Relaxed point defects in Ta3Re (Immm)

Each is one defect in a periodic cell, named by the atoms that it adds and removes. Nearby atoms may have rearranged, and its site needn't be the most stable one. Unless it was free, the lattice is the bulk crystal's, which may come from another functional.

One interstitial H atom (HRe8Ta24), relaxed in r2SCAN with the lattice free:
33
Lattice="0 9.0811 -0.0002 6.4598 13.6217 -0.0003 0 -4.5404 -9.3325" pbc="T T T"
H 3.253 8.583 -7.603
Ta 0.031 -2.251 -7.097
Ta 0.015 2.29 -7.097
Ta 3.253 6.777 -7.078
Ta 3.253 11.374 -7.095
Ta 1.593 0.03 -6.918
Ta 1.637 4.545 -6.932
Ta 4.912 9.111 -6.918
Ta 4.869 13.626 -6.932
Re 0.021 0.017 -4.681
Ta 1.638 2.286 -4.682
Re 0.025 4.557 -4.681
Ta 1.64 6.826 -4.68
Re 3.253 9.096 -4.672
Ta 4.868 11.367 -4.682
Re 3.253 13.633 -4.689
Ta 4.865 15.907 -4.68
Ta 1.635 4.554 -2.44
Ta 1.638 9.097 -2.431
Ta 4.867 9.097 -2.431
Ta 4.871 13.635 -2.44
Ta 0.02 2.283 -2.27
Ta 0.025 6.824 -2.27
Ta 3.253 6.827 -2.274
Ta 3.253 11.363 -2.271
Ta 3.253 13.647 -0.08
Ta 0.017 4.553 -0.021
Re 1.637 6.826 -0.017
Ta 0.028 9.094 -0.021
Ta 3.253 9.092 -0.017
Re 1.631 11.357 -0.022
Re 4.875 11.357 -0.022
Re 4.868 15.907 -0.017
